Relaxed crystal structures

CdRh2O4 (Fd-3m), relaxed in r2SCAN+rVV10:
{"group": "Fd-3m", "origin": 2, "cell": {"a": 8.768}, "sites": [["Cd", "8a", 0.125, 0.125, 0.125], ["Rh", "16d", 0.5, 0.5, 0.5], ["O", "32e", 0.2677, 0.2677, 0.2677]]}

CdCo2O4 (Fd-3m), relaxed in r2SCAN+rVV10:
{"group": "Fd-3m", "origin": 2, "cell": {"a": 8.32}, "sites": [["Cd", "8a", 0.125, 0.125, 0.125], ["Co", "16d", 0.5, 0.5, 0.5], ["O", "32e", 0.2709, 0.2709, 0.2709]]}

CaAl2O4 (Fd-3m), relaxed in r2SCAN+rVV10:
{"group": "Fd-3m", "origin": 2, "cell": {"a": 8.429}, "sites": [["Ca", "8a", 0.125, 0.125, 0.125], ["Al", "16d", 0.5, 0.5, 0.5], ["O", "32e", 0.2703, 0.2703, 0.2703]]}
